Relaxed point defects in BiMg2Cu3O6 (C2/m)

Each is one defect in a periodic cell, named by the atoms that it adds and removes. Nearby atoms may have rearranged, and its site needn't be the most stable one. Unless it was free, the lattice is the bulk crystal's, which may come from another functional.

Cu in place of one Bi atom (Bi5Cu19Mg12O36, charge -4, atomic moments summing to 1.9 μB), loosely relaxed in r2SCAN:
72
Lattice="0 -9.5212 0 8.257 -4.7606 0.0069 -3.6634 0 11.4853" pbc="T T T"
Bi 5.499 -9.521 0.039
Mg 2.649 -7.994 0.009
Mg 0.001 -6.464 -0.001
Mg 0 -3.058 -0.001
Mg 2.647 -1.529 0.003
Cu 0 -0.001 -0.001
O 7.367 -12.736 1.038
O 1.766 -9.522 1.027
O 1.813 -6.393 1.045
O 7.363 -6.311 1.042
O 4.64 -4.765 1.042
O 1.811 -3.13 1.045
O 4.555 -11.188 1.058
O 7.423 -9.525 1.062
O 4.552 -7.855 1.059
Cu 1.592 -9.519 2.823
Cu -0.848 -8.024 2.828
Cu -0.874 -1.492 2.831
Cu 4.608 -11.226 2.866
Cu 7.338 -9.521 2.871
Cu 4.622 -7.785 2.867
Cu 1.855 -6.443 2.858
Cu 4.633 -4.773 2.859
Cu 1.859 -3.111 2.858
O 1.691 -9.521 4.647
O 4.666 -11.248 4.676
O -0.893 -7.912 4.659
O 4.668 -7.794 4.677
O 1.889 -6.442 4.668
O -1.019 -4.76 4.67
O 4.543 -4.76 4.682
O 1.887 -3.083 4.668
O -0.89 -1.611 4.662
Mg 0.924 -11.107 5.735
Mg 6.425 -11.11 5.747
Bi -1.829 -9.521 5.742
Bi 3.669 -9.519 5.701
Mg 0.923 -7.937 5.735
Mg -1.831 -3.173 5.744
Mg 3.669 -6.346 5.756
Bi 0.921 -4.765 5.789
Mg 3.669 -3.175 5.756
O 5.483 -12.672 6.829
O 2.705 -11.2 6.824
O 0.05 -9.523 6.811
O 5.611 -9.523 6.818
O 2.703 -7.84 6.823
O -0.075 -6.489 6.814
O 5.486 -6.371 6.832
O 2.902 -4.762 6.844
O -0.073 -3.034 6.815
Cu 2.734 -11.173 8.634
Cu -0.039 -9.51 8.633
Cu 2.737 -7.84 8.633
Cu -0.029 -6.497 8.625
Cu -2.745 -4.762 8.617
Cu -0.014 -3.058 8.625
Cu 5.468 -12.792 8.66
Cu 5.441 -6.259 8.662
Cu 3 -4.765 8.668
O 2.783 -11.153 10.447
O -0.047 -9.519 10.45
O -2.769 -7.973 10.449
O 2.781 -7.891 10.446
O 0.041 -6.427 10.433
O -2.832 -4.759 10.426
O 0.038 -3.096 10.434
O 2.827 -4.762 10.464
O -2.773 -1.547 10.453
Mg 1.945 -6.29 11.483
Bi -0.911 -4.762 11.454
Mg 1.947 -3.234 11.488

Cu in place of one Bi atom (Bi5Cu19Mg12O36, charge -2, atomic moments summing to 1.9 μB), loosely relaxed in r2SCAN:
72
Lattice="0 -9.5212 0 8.257 -4.7606 0.0069 -3.6634 0 11.4853" pbc="T T T"
Mg 5.614 -12.755 0.007
Bi 5.507 -9.522 0.027
Mg 2.645 -7.993 0.009
Mg 0.001 -6.467 0.002
Cu 0 -0.001 0
O 7.375 -12.748 1.042
O 1.777 -9.524 1.037
O 4.56 -7.881 1.049
O 7.368 -6.301 1.047
O 4.619 -4.767 1.044
O 4.558 -11.16 1.052
O 7.395 -9.523 1.06
O 1.816 -6.373 1.058
O 1.812 -3.147 1.05
Cu 1.709 -9.534 2.834
Cu -0.85 -8.025 2.83
Cu -0.863 -1.495 2.835
Cu 4.58 -11.154 2.864
Cu 4.608 -7.852 2.862
Cu 1.829 -6.381 2.874
Cu -0.882 -4.758 2.872
Cu 4.595 -4.781 2.861
Cu 1.84 -3.122 2.866
O 4.629 -11.173 4.684
O 1.768 -9.523 4.668
O -0.888 -7.904 4.665
O 4.629 -7.869 4.683
O 1.869 -6.394 4.696
O -0.961 -4.759 4.695
O 4.531 -4.762 4.685
O 1.865 -3.13 4.69
O -0.884 -1.623 4.669
Mg 6.425 -11.114 5.746
Bi 3.668 -9.52 5.719
Mg 0.917 -7.939 5.735
Mg -1.831 -3.169 5.745
Mg 0.918 -1.584 5.74
Bi -1.832 -0.001 5.741
Mg 3.676 -6.343 5.755
Bi 0.924 -4.761 5.771
Mg 3.675 -3.178 5.751
O 5.477 -12.66 6.822
O 2.728 -11.153 6.801
O 0.062 -9.52 6.805
O 5.554 -9.524 6.795
O 2.724 -7.888 6.795
O -0.036 -6.414 6.808
O 5.481 -6.379 6.826
O 2.825 -4.76 6.823
O -0.036 -3.11 6.807
Cu 2.753 -11.16 8.625
Cu -0.002 -9.502 8.63
Cu 5.474 -9.525 8.619
Cu 2.764 -7.903 8.616
Cu -0.015 -6.43 8.63
Cu 0.013 -3.13 8.627
Cu 5.456 -12.788 8.656
Cu 5.443 -6.259 8.661
Cu 2.886 -4.749 8.658
O 2.781 -11.136 10.442
O -0.026 -9.517 10.447
O -2.775 -7.984 10.444
O 2.778 -7.911 10.433
O 0.032 -6.402 10.443
O -2.803 -4.761 10.43
O 0.035 -3.124 10.439
O -2.782 -1.535 10.449
O 2.816 -4.761 10.455
Mg 4.593 -7.817 11.489
Mg 1.948 -6.292 11.482
Bi -0.916 -4.758 11.466
Mg -1.021 -1.528 11.484

Cu in place of one Bi atom (Bi5Cu19Mg12O36, charge -5, atomic moments summing to 1 μB), relaxed in r2SCAN:
72
Lattice="0 -9.5212 0 8.257 -4.7606 0.0069 -3.6634 0 11.4853" pbc="T T T"
Bi 5.508 -9.522 0.041
Mg 2.65 -7.991 0.014
Mg 8.255 -7.822 0.006
Mg 0 -6.461 0
Mg 2.648 -1.531 0.01
Cu 0 -0.001 0
O 7.362 -12.734 1.036
O 1.773 -9.522 1.032
O 7.36 -6.311 1.039
O 4.653 -4.764 1.037
O 1.803 -3.122 1.049
O 4.55 -11.204 1.058
O 7.443 -9.524 1.069
O 4.548 -7.84 1.06
O 1.806 -6.401 1.05
Cu 1.602 -9.518 2.826
Cu -0.863 -8.019 2.828
Cu -0.888 -1.494 2.829
Cu 4.621 -11.276 2.862
Cu 4.633 -7.75 2.865
Cu 1.852 -6.439 2.863
Cu -0.913 -4.759 2.87
Cu 4.647 -4.77 2.854
Cu 1.859 -3.112 2.861
O 1.64 -9.522 4.644
O 4.692 -11.298 4.667
O -0.898 -7.918 4.656
O 4.693 -7.746 4.671
O 1.894 -6.451 4.67
O -1.031 -4.759 4.671
O 4.553 -4.76 4.676
O 1.892 -3.073 4.667
O -0.895 -1.604 4.658
Mg 0.927 -11.108 5.736
Mg 6.424 -11.11 5.747
Bi 3.671 -9.52 5.666
Mg 0.926 -7.937 5.737
Mg -1.831 -3.173 5.745
Bi -1.831 -0.001 5.743
Mg 3.667 -6.346 5.754
Bi 0.922 -4.763 5.826
Mg 3.666 -3.175 5.755
O 5.488 -12.679 6.833
O 2.701 -11.21 6.823
O 0.04 -9.523 6.816
O 5.624 -9.523 6.82
O 2.699 -7.831 6.82
O -0.099 -6.536 6.82
O 5.491 -6.365 6.835
O 2.954 -4.761 6.847
O -0.098 -2.986 6.824
Cu 2.734 -11.171 8.63
Cu -0.053 -9.513 8.638
Cu 5.506 -9.525 8.621
Cu 2.74 -7.845 8.628
Cu -0.04 -6.533 8.626
Cu -0.028 -3.008 8.629
Cu 5.481 -12.789 8.662
Cu 5.456 -6.265 8.664
Cu 2.991 -4.765 8.665
O 2.79 -11.163 10.442
O 2.786 -7.882 10.441
O 0.045 -6.444 10.43
O -2.849 -4.759 10.422
O 0.043 -3.079 10.433
O -0.059 -9.519 10.455
O -2.767 -7.973 10.453
O 2.82 -4.761 10.459
O -2.77 -1.549 10.456
Bi -0.913 -4.762 11.449
Mg 1.943 -6.292 11.477
Mg 1.944 -3.232 11.481

Cu in place of one Bi atom (Bi5Cu19Mg12O36, charge -1, atomic moments summing to 0.9 μB), loosely relaxed in r2SCAN:
72
Lattice="0 -9.5212 0 8.257 -4.7606 0.0069 -3.6634 0 11.4853" pbc="T T T"
Mg 2.653 -11.048 0.004
Bi 5.504 -9.524 0.024
Mg 2.655 -7.996 0.013
Mg -0.002 -6.464 0.003
Cu -0.001 -0.001 0
O 7.38 -12.761 1.041
O 1.811 -9.525 1.044
O 7.38 -6.274 1.039
O 1.809 -3.147 1.045
O 4.571 -11.16 1.055
O 7.391 -9.519 1.063
O 4.574 -7.881 1.052
O 1.811 -6.377 1.052
O 4.614 -4.765 1.052
Cu 1.742 -9.535 2.832
Cu -0.854 -8.034 2.826
Cu -0.859 -1.484 2.826
Cu 4.588 -11.152 2.865
Cu 4.603 -7.878 2.861
Cu 1.823 -6.38 2.868
Cu -0.887 -4.755 2.871
Cu 4.594 -4.783 2.865
Cu 1.834 -3.134 2.862
O 4.623 -11.162 4.688
O 1.776 -9.523 4.67
O -0.892 -7.909 4.664
O 4.624 -7.882 4.684
O 1.864 -6.389 4.692
O -0.956 -4.759 4.695
O 4.546 -4.763 4.691
O 1.862 -3.135 4.688
O -0.887 -1.611 4.665
Mg 0.917 -11.104 5.741
Mg 6.424 -11.115 5.748
Bi 3.668 -9.519 5.727
Mg 0.918 -7.938 5.739
Bi 6.424 -4.761 5.75
Mg -1.832 -3.168 5.743
Mg 3.675 -6.345 5.753
Bi 0.926 -4.763 5.765
Mg 3.676 -3.179 5.751
O 5.48 -12.672 6.827
O 2.731 -11.148 6.803
O 0.047 -9.52 6.8
O 5.55 -9.524 6.796
O 2.729 -7.894 6.799
O -0.031 -6.401 6.806
O 5.485 -6.374 6.827
O 2.816 -4.76 6.821
O -0.031 -3.121 6.803
Cu 2.76 -11.149 8.629
Cu -0.001 -9.5 8.626
Cu 5.481 -9.528 8.62
Cu 2.77 -7.904 8.623
Cu -0.009 -6.406 8.629
Cu 0.005 -3.131 8.626
Cu 5.452 -12.798 8.667
Cu 5.447 -6.248 8.666
Cu 2.851 -4.748 8.659
O 2.784 -11.138 10.444
O -0.022 -9.518 10.44
O 2.781 -7.906 10.439
O 0.02 -6.403 10.438
O -2.798 -4.764 10.429
O 2.782 -4.758 10.448
O 0.022 -3.124 10.436
O -2.789 -8.01 10.453
O -2.787 -1.522 10.452
Mg 4.593 -7.819 11.488
Mg 1.937 -6.286 11.478
Bi -0.909 -4.764 11.464
Mg 1.941 -3.234 11.488

Mg in place of one O atom (Bi6Cu18Mg13O35, charge +2), loosely relaxed in r2SCAN:
72
Lattice="0 -9.5212 0 8.257 -4.7606 0.0069 -3.6634 0 11.4853" pbc="T T T"
Bi 2.804 -4.907 0.051
Bi 5.484 -9.451 0.227
O 7.304 -12.696 1.011
O 1.903 -9.584 1.028
O 7.618 -9.644 1.04
O 7.312 -6.477 1.036
O 1.85 -3.227 1.039
O 4.557 -11.356 1.08
O 2.241 -6.646 1.324
O 4.575 -5.219 1.337
Cu 7.239 -12.67 2.822
Cu 1.776 -9.514 2.836
Cu 1.083 -6.78 2.837
Cu 7.296 -6.486 2.849
Cu -0.665 -4.846 2.826
Cu 4.855 -4.003 2.79
Cu 1.882 -3.149 2.844
Cu 4.585 -11.126 2.863
Cu 5.466 -8.585 3.014
Mg 3.638 -6.324 2.99
O 4.425 -7.759 4.36
O 1.931 -6.319 4.527
O 4.532 -4.781 4.542
O 1.744 -9.483 4.648
O -0.93 -7.868 4.633
O -0.957 -4.727 4.627
O 4.612 -11.071 4.664
O 1.867 -3.09 4.657
O -0.901 -1.629 4.657
Mg 3.658 -12.638 5.725
Mg 0.915 -11.08 5.74
Mg 6.416 -11.07 5.738
Bi 3.632 -9.453 5.688
Mg 0.892 -7.919 5.723
Bi 6.403 -4.754 5.709
Bi 0.948 -4.737 5.71
Mg 3.663 -6.302 5.842
Mg -1.77 -3.134 5.778
O 5.541 -9.436 6.73
O 5.457 -12.637 6.751
O 2.728 -11.059 6.787
O 0.009 -9.501 6.783
O 2.704 -7.837 6.768
O -0.003 -6.371 6.773
O 5.464 -6.4 6.762
O 2.826 -4.712 6.771
O 0.011 -3.128 6.801
Cu 5.473 -12.693 8.571
Cu 2.663 -10.924 8.609
Cu 0.034 -9.51 8.617
Cu 2.722 -7.931 8.602
Cu 0.098 -6.533 8.607
Cu 5.501 -6.421 8.591
Cu -2.716 -4.759 8.558
Cu 2.771 -4.726 8.589
Cu 0.03 -3.276 8.618
O 2.676 -10.987 10.444
O -0.026 -9.586 10.445
O -2.793 -7.917 10.394
O 2.822 -7.918 10.422
O -2.698 -4.888 10.382
O 2.717 -4.718 10.414
O 0.071 -3.292 10.439
O -2.697 -1.681 10.401
O 0.115 -6.562 10.458
Mg 1.889 -12.613 11.33
Mg 4.486 -11.136 11.307
Mg -1.015 -8.049 11.294
Mg 1.953 -6.319 11.314
Mg -3.612 -3.273 11.423
Mg -0.864 -1.684 11.444
Bi -3.653 -0.076 11.48

Mg in place of one O atom (Bi6Cu18Mg13O35, charge -2), loosely relaxed in r2SCAN:
72
Lattice="0 -9.5212 0 8.257 -4.7606 0.0069 -3.6634 0 11.4853" pbc="T T T"
Bi 0.112 -9.439 0.242
Bi 5.473 -9.41 0.186
O 4.549 -11.28 1.02
O 1.869 -6.344 0.972
O 4.683 -4.783 1.033
O 1.879 -3.064 1.033
O 7.274 -12.431 1.091
O 7.595 -9.471 1.084
O 2.897 -8.946 1.326
O 7.102 -6.493 1.471
Cu 3.948 -8.236 2.714
Cu 4.591 -11.363 2.834
Cu 1.926 -9.368 2.795
Cu 1.814 -6.415 2.792
Cu 4.535 -4.716 2.847
Cu 1.863 -3.169 2.849
Cu 7.236 -12.56 2.895
Cu -0.728 -4.976 2.857
Cu -0.143 -0.847 3.013
Mg 6.328 -7.36 3.07
O 4.805 -7.754 4.284
O 1.219 -9.71 4.42
O 4.616 -11.413 4.644
O 1.787 -6.495 4.614
O -1.028 -1.772 4.621
O -1.008 -7.953 4.702
O -1.007 -4.845 4.653
O 4.447 -4.845 4.661
O 1.785 -3.239 4.665
Bi 3.555 -9.631 5.555
Mg 0.822 -8.043 5.708
Mg 3.605 -6.456 5.677
Mg 0.815 -1.711 5.731
Mg 6.312 -11.197 5.752
Mg 6.337 -8.053 5.831
Bi 0.876 -4.877 5.752
Bi 6.322 -4.857 5.753
Mg 3.591 -3.248 5.751
O 5.452 -9.608 6.729
O 5.379 -12.755 6.828
O 2.609 -11.231 6.767
O -0.022 -9.637 6.766
O 2.609 -7.893 6.76
O -0.104 -6.489 6.804
O 5.372 -6.512 6.807
O 2.758 -4.85 6.808
O -0.112 -3.226 6.767
Cu 5.39 -12.758 8.63
Cu 2.652 -11.009 8.595
Cu 0.001 -9.557 8.572
Cu 5.477 -9.528 8.555
Cu 2.721 -7.782 8.596
Cu 0.128 -6.509 8.619
Cu 5.41 -6.429 8.648
Cu 2.943 -4.809 8.639
Cu 0.023 -3.205 8.568
O 2.741 -10.942 10.432
O -0.084 -9.486 10.369
O -2.77 -7.812 10.422
O 2.881 -7.736 10.436
O -2.72 -4.716 10.364
O 0.131 -3.158 10.361
O 0.193 -6.395 10.461
O 2.912 -4.642 10.491
O -2.648 -1.628 10.461
Mg -0.957 -7.85 11.182
Mg 1.936 -12.6 11.438
Mg -0.79 -11.109 11.366
Mg 4.574 -11.019 11.428
Mg 2.027 -6.175 11.355
Bi -0.858 -4.714 11.459
Mg -3.622 -3.133 11.47

Mg in place of one O atom (Bi6Cu18Mg13O35, charge -4, atomic moments summing to 1.9 μB), loosely relaxed in r2SCAN:
72
Lattice="0 -9.5212 0 8.257 -4.7606 0.0069 -3.6634 0 11.4853" pbc="T T T"
Mg 8.217 -11.037 0.035
Bi 5.488 -9.401 0.182
Bi -0.02 -9.475 0.474
O 2.592 -9.153 0.928
O 1.863 -3.096 1.029
O 7.117 -12.401 1.127
O 4.576 -11.267 1.074
O 7.5 -9.48 1.11
O 7.153 -6.643 1.058
Mg 3.284 -7.308 1.242
O 1.623 -6.315 1.186
O 4.477 -5.738 1.289
Cu 2.321 -9.417 2.732
Cu 7.201 -12.383 2.927
Cu 4.627 -11.146 2.868
Cu 7.126 -6.636 2.862
Cu -0.797 -4.751 2.918
Cu 1.859 -3.189 2.853
Cu 5.231 -8.531 2.971
Cu 1.573 -6.154 2.991
Cu 4.569 -5.158 2.982
O 1.879 -9.495 4.506
O 4.594 -7.888 4.631
O -0.933 -1.661 4.638
O 4.626 -11.109 4.681
O -0.886 -7.776 4.706
O -0.986 -4.738 4.745
O 4.496 -4.728 4.726
O 1.885 -3.115 4.677
O 1.857 -6.334 4.77
Mg 0.915 -1.567 5.565
Mg 3.661 -12.679 5.735
Bi 3.665 -9.49 5.718
Mg 0.916 -7.877 5.673
Bi -1.832 -9.489 5.838
Mg -1.816 -6.319 5.804
Mg 3.669 -6.299 5.775
Mg -1.839 -3.125 5.773
Bi 0.92 -4.714 5.983
O 0.277 -9.503 6.634
O 2.722 -7.877 6.749
O 5.38 -12.491 6.827
O 2.718 -11.099 6.771
O 5.53 -9.484 6.79
O -0.092 -2.893 6.816
O 5.4 -6.475 6.882
O 2.956 -4.714 6.942
O -0.071 -6.508 6.971
Cu 0.362 -9.7 8.415
Cu 5.17 -12.543 8.619
Cu 2.741 -10.972 8.611
Cu 5.34 -9.493 8.59
Cu 2.77 -7.943 8.565
Cu 0.081 -2.902 8.601
Cu 5.476 -6.324 8.704
Cu 0.104 -6.807 8.758
Cu 2.953 -4.666 8.765
O 0.163 -9.856 10.193
O 2.795 -10.903 10.446
O -2.979 -7.861 10.427
O 2.872 -7.878 10.358
O -2.915 -4.723 10.38
O 0.198 -3.049 10.387
Mg -1.181 -8.525 10.453
O -2.621 -1.453 10.516
O 0.113 -7.044 10.617
O 2.754 -4.67 10.606
Mg 1.946 -12.478 11.318
Mg 1.978 -6.346 11.26
Bi -0.918 -4.781 11.317
Mg -0.794 -11.158 11.473
Mg -3.619 -3.143 11.458

Mg in place of one Cu atom (Bi6Cu17Mg13O36, charge +1), loosely relaxed in r2SCAN:
72
Lattice="0 -9.5212 0 8.257 -4.7606 0.0069 -3.6634 0 11.4853" pbc="T T T"
Mg 2.758 -7.948 0.004
Mg 5.513 -6.357 0.004
O 7.324 -12.659 1.067
O 4.59 -11.158 1.071
O 7.387 -9.551 1.067
O 1.883 -9.535 1.061
O 4.573 -7.914 1.053
O 1.809 -6.392 1.059
O 7.323 -6.396 1.07
O 4.639 -4.771 1.057
O 1.818 -3.149 1.06
Mg 7.227 -12.143 2.877
Cu 4.552 -11.099 2.88
Cu 1.871 -9.551 2.874
Cu 4.607 -7.914 2.866
Cu 7.323 -6.417 2.882
Cu 1.854 -6.333 2.87
Cu 4.563 -4.804 2.87
Cu -0.908 -4.671 2.871
Cu 1.832 -3.154 2.874
O 4.625 -11.149 4.691
O 1.795 -9.524 4.686
O -0.907 -7.897 4.681
O 4.61 -7.905 4.681
O 1.843 -6.387 4.681
O -0.957 -4.783 4.683
O 4.551 -4.766 4.683
O 1.854 -3.148 4.688
O -0.897 -1.631 4.686
Mg 3.671 -6.355 5.744
Mg 3.67 -3.183 5.743
Mg 0.918 -1.591 5.737
Bi 3.669 -9.518 5.754
Mg 0.908 -7.941 5.753
Mg 6.414 -7.939 5.753
Mg -1.838 -6.355 5.811
Bi 0.922 -4.763 5.766
Bi 6.421 -4.772 5.757
O 5.472 -12.677 6.804
O 2.732 -11.152 6.789
O 0.038 -9.531 6.79
O 5.547 -9.52 6.804
O 2.723 -7.894 6.794
O -0.018 -6.386 6.817
O 5.477 -6.393 6.807
O 2.804 -4.773 6.797
O -0.034 -3.137 6.79
Cu 2.748 -11.136 8.603
Cu -0.007 -9.55 8.612
Cu -2.747 -7.956 8.613
Cu 2.776 -7.891 8.613
Cu 0.016 -6.379 8.634
Cu 5.507 -6.409 8.626
Cu 2.781 -4.793 8.618
Cu -2.745 -4.729 8.615
Cu -0.012 -3.135 8.609
O 2.788 -11.152 10.42
O -0.036 -9.538 10.434
O -2.713 -7.923 10.429
O 2.798 -7.903 10.433
O 0.038 -6.399 10.447
O -2.783 -4.763 10.432
O 2.733 -4.775 10.439
O 0.039 -3.143 10.429
O -2.713 -1.638 10.438
Mg 4.605 -11.123 11.433
Bi 1.847 -9.527 11.465
Bi -0.903 -4.766 11.477
Mg -3.651 -3.183 11.481
Mg 1.855 -3.188 11.461
Mg -0.905 -1.601 11.484
Bi -3.657 -0.012 11.484

Mg in place of one Bi atom (Bi5Cu18Mg13O36, charge -3), relaxed in r2SCAN:
72
Lattice="0 -9.5212 0 8.257 -4.7606 0.0069 -3.6634 0 11.4853" pbc="T T T"
Mg 5.614 -12.757 0.011
Bi 5.504 -9.523 0.02
Mg 2.646 -7.994 0.007
Mg 0.001 -6.469 0.004
Mg 0 -0.002 0
O 4.557 -11.158 1.042
O 1.837 -9.523 1.047
O 4.56 -7.884 1.04
O 7.337 -12.685 1.056
O 7.393 -9.522 1.05
O 1.823 -6.363 1.074
O 7.332 -6.36 1.058
O 4.607 -4.767 1.068
O 1.817 -3.155 1.064
Cu 7.334 -12.679 2.841
Cu 1.849 -9.546 2.832
Cu 7.329 -6.358 2.843
Cu 4.594 -11.172 2.856
Cu 4.617 -7.845 2.855
Cu 1.844 -6.367 2.885
Cu -0.891 -4.762 2.864
Cu 4.567 -4.773 2.883
Cu 1.854 -3.116 2.875
O 4.634 -11.178 4.68
O 1.776 -9.525 4.661
O -0.885 -7.881 4.665
O 4.63 -7.866 4.679
O 1.874 -6.397 4.704
O -0.968 -4.76 4.691
O 4.506 -4.762 4.705
O 1.869 -3.125 4.697
O -0.882 -1.645 4.669
Bi 3.674 -9.521 5.716
Mg 0.917 -7.938 5.724
Mg -1.831 -6.354 5.742
Mg -1.832 -3.169 5.742
Mg 0.916 -1.586 5.728
Bi -1.832 -0.001 5.741
Mg 3.677 -12.698 5.763
Mg 3.676 -6.345 5.767
Bi 0.919 -4.76 5.774
O 5.476 -12.638 6.823
O 2.725 -11.157 6.793
O 0.087 -9.521 6.786
O 5.562 -9.523 6.799
O 2.719 -7.885 6.787
O -0.037 -6.416 6.813
O 5.479 -6.402 6.825
O 2.817 -4.758 6.831
O -0.041 -3.106 6.812
Cu 2.737 -11.168 8.615
Cu 0.026 -9.511 8.608
Cu 5.485 -9.52 8.626
Cu -2.736 -7.926 8.649
Cu 2.748 -7.917 8.606
Cu -0.023 -6.439 8.638
Cu 0 -3.111 8.635
Cu -2.741 -1.605 8.649
Cu 2.743 -4.736 8.66
O 2.775 -11.128 10.427
O -0.014 -9.517 10.422
O -2.739 -7.924 10.434
O 2.77 -7.921 10.416
O -2.8 -4.761 10.439
O 2.756 -4.761 10.445
O 0.035 -3.125 10.449
O -2.744 -1.599 10.434
O 0.032 -6.399 10.452
Mg 4.592 -7.814 11.487
Mg 1.947 -6.291 11.484
Bi -0.913 -4.759 11.473
Mg -1.022 -1.526 11.48

Mg in place of one Bi atom (Bi5Cu18Mg13O36, charge -2, atomic moments summing to 1 μB), loosely relaxed in r2SCAN:
72
Lattice="0 -9.5212 0 8.257 -4.7606 0.0069 -3.6634 0 11.4853" pbc="T T T"
Bi 5.503 -9.525 0.015
Mg 2.648 -7.993 0.012
Mg 0.003 -6.464 0.003
Mg 5.613 -3.236 0.005
Mg -0.001 -0.001 0
O 4.564 -11.158 1.043
O 1.832 -9.523 1.05
O 4.566 -7.886 1.041
O 7.342 -12.686 1.056
O 7.388 -9.523 1.051
O 1.824 -6.359 1.077
O 7.332 -6.358 1.059
O 4.608 -4.767 1.068
O 1.817 -3.155 1.067
Cu 7.339 -12.698 2.836
Cu 1.844 -9.543 2.832
Cu 7.317 -6.345 2.839
Cu 4.602 -11.176 2.855
Cu 4.618 -7.857 2.853
Cu 1.837 -6.358 2.887
Cu -0.896 -4.76 2.863
Cu 4.575 -4.778 2.882
Cu 1.848 -3.131 2.877
O 4.633 -11.174 4.68
O 1.781 -9.524 4.662
O -0.89 -7.893 4.667
O 4.629 -7.872 4.679
O 1.867 -6.389 4.706
O -0.959 -4.76 4.691
O 4.524 -4.762 4.706
O 1.864 -3.13 4.698
O -0.891 -1.631 4.669
Bi 3.673 -9.523 5.714
Mg 0.918 -7.938 5.726
Mg 6.424 -7.93 5.75
Mg -1.831 -6.353 5.741
Bi 6.425 -4.762 5.749
Mg 0.917 -1.585 5.729
Mg 3.676 -12.698 5.762
Mg 3.676 -6.345 5.765
Bi 0.92 -4.757 5.777
O 5.484 -12.652 6.822
O 2.729 -11.153 6.792
O 0.069 -9.521 6.785
O 5.552 -9.523 6.799
O 2.726 -7.893 6.785
O -0.036 -6.411 6.812
O 5.483 -6.39 6.825
O 2.812 -4.76 6.829
O -0.04 -3.109 6.812
Cu 2.744 -11.153 8.614
Cu 0.018 -9.506 8.609
Cu 5.489 -9.522 8.628
Cu 2.756 -7.926 8.604
Cu -0.025 -6.427 8.638
Cu -0.008 -3.107 8.636
Cu -2.724 -7.938 8.653
Cu 2.749 -4.74 8.659
Cu -2.745 -1.586 8.656
O 2.775 -11.128 10.424
O -0.016 -9.517 10.422
O -2.739 -7.925 10.433
O 2.769 -7.924 10.414
O -2.796 -4.76 10.44
O 2.761 -4.761 10.441
O 0.029 -3.126 10.448
O -2.749 -1.597 10.436
O 0.027 -6.397 10.452
Mg 4.59 -7.82 11.489
Mg 1.946 -6.291 11.479
Bi -0.912 -4.757 11.477
Mg -1.02 -1.527 11.486

Bi in place of one O atom (Bi7Cu18Mg12O35, charge +1), loosely relaxed in r2SCAN:
72
Lattice="0 -9.5212 0 8.257 -4.7606 0.0069 -3.6634 0 11.4853" pbc="T T T"
Bi 2.756 -4.755 0.037
Bi 0.028 -9.521 0.23
O 4.426 -11.126 1.029
O 7.375 -9.527 1.028
O 4.422 -7.912 1.025
O 1.824 -6.485 1
O 1.822 -3.029 1.004
O 7.171 -12.481 1.073
O 7.164 -6.563 1.082
O 4.651 -4.759 1.07
Bi 2.702 -9.515 2.616
Cu 4.696 -7.757 2.85
Cu 1.869 -6.492 2.8
Cu -0.892 -4.779 2.828
Cu 1.887 -3.036 2.807
Cu 7.176 -12.428 2.867
Cu 4.693 -11.285 2.854
Cu 7.116 -6.664 2.872
Cu 4.728 -4.743 2.878
Cu 0.187 -9.576 3.432
O 4.78 -11.248 4.645
O 1.773 -9.516 4.577
O 4.78 -7.787 4.641
O 1.946 -6.406 4.601
O -0.861 -4.757 4.63
O 1.941 -3.112 4.609
O -0.799 -7.935 4.662
O 4.635 -4.754 4.689
O -0.796 -1.581 4.658
Mg 3.749 -12.688 5.717
Mg -1.732 -6.336 5.729
Mg 3.751 -6.348 5.713
Bi 1.029 -4.762 5.681
Mg -1.73 -3.181 5.733
Mg 1.021 -11.146 5.797
Bi -1.798 -9.515 5.821
Mg 1.019 -7.897 5.783
Bi 3.835 -9.518 5.975
O 0.07 -6.367 6.729
O 0.068 -3.155 6.73
O 5.552 -12.629 6.825
O 2.749 -11.3 6.818
O 0.144 -9.522 6.781
O 2.747 -7.734 6.809
O 5.56 -6.408 6.824
O 2.873 -4.761 6.778
O 5.828 -9.517 6.858
Cu 0.131 -6.269 8.539
Cu 0.14 -3.264 8.538
Cu 5.46 -12.722 8.635
Cu 2.678 -11.259 8.604
Cu 0.014 -9.508 8.601
Cu 2.675 -7.756 8.598
Cu 5.439 -6.336 8.634
Cu 2.918 -4.764 8.631
Cu -2.503 -4.754 8.654
O 2.723 -11.155 10.396
O -0.158 -9.517 10.433
O -2.756 -7.885 10.432
O 2.721 -7.889 10.391
O 0.108 -6.282 10.354
O -2.782 -4.757 10.445
O 0.11 -3.235 10.352
O -2.757 -1.642 10.431
O 2.859 -4.761 10.492
Mg -0.892 -7.777 11.13
Mg -0.894 -1.739 11.121
Mg 4.555 -11.12 11.442
Mg 4.555 -7.922 11.444
Mg 1.862 -6.313 11.428
Mg 1.865 -3.204 11.433
Bi 1.816 -9.522 11.455
